Relaxed crystal structures

Ga2SiSe4 (I222), relaxed in r2SCAN+rVV10:
{"group": "I222", "cell": {"a": 7.71, "b": 7.688, "c": 6.095}, "sites": [["Ga", "2a", 0, 0, 0], ["Ga", "2d", 0, 0.5, 0], ["Si", "2c", 0, 0, 0.5], ["Se", "8k", 0.1643, 0.1648, 0.2654]]}

RbGaSe3 (R-3), relaxed in r2SCAN+rVV10:
{"group": "R-3", "cell": {"a": 13.281, "c": 18.048}, "sites": [["Rb", "18f", 0.1711, -0.0512, 0.2242], ["Ga", "18f", 0.0489, -0.2249, -0.011], ["Se", "18f", 0.1938, -0.2687, 0.0361], ["Se", "18f", 0.3239, -0.0783, 0.0803], ["Se", "18f", 0.2075, 0.1498, 0.0893]]}

CsGaSe3 (R-3), relaxed in r2SCAN+rVV10:
{"group": "R-3", "cell": {"a": 13.472, "c": 18.998}, "sites": [["Cs", "18f", 0.166, -0.0537, 0.222], ["Ga", "18f", 0.0433, -0.2265, -0.0093], ["Se", "18f", 0.1852, -0.2705, 0.0371], ["Se", "18f", 0.3196, -0.0822, 0.0746], ["Se", "18f", 0.207, 0.144, 0.0842]]}

RbGaSe3 (Cc), relaxed in r2SCAN+rVV10:
{"group": "Cc", "cell": {"a": 7.983, "b": 12.48, "c": 6.928, "beta": 118.96}, "sites": [["Rb", "4a", 0.739, 0.1737, 0.31], ["Ga", "4a", 0.2021, -0.0289, 0.7077], ["Se", "4a", 0.0099, -0.0687, 0.3251], ["Se", "4a", 0.4851, 0.0713, 0.7703], ["Se", "4a", 0.3443, 0.1812, 0.4503]]}

RbGaSe3 (C2/m), relaxed in r2SCAN+rVV10:
{"group": "C2/m", "cell": {"a": 12.202, "b": 7.699, "c": 6.713, "beta": 102.3}, "sites": [["Rb", "4i", 0.3333, 0, 0.7494], ["Ga", "4i", -0.0303, 0, 0.1955], ["Se", "4i", 0.1569, 0, 0.1366], ["Se", "8j", -0.0746, 0.2626, 0.3524]]}
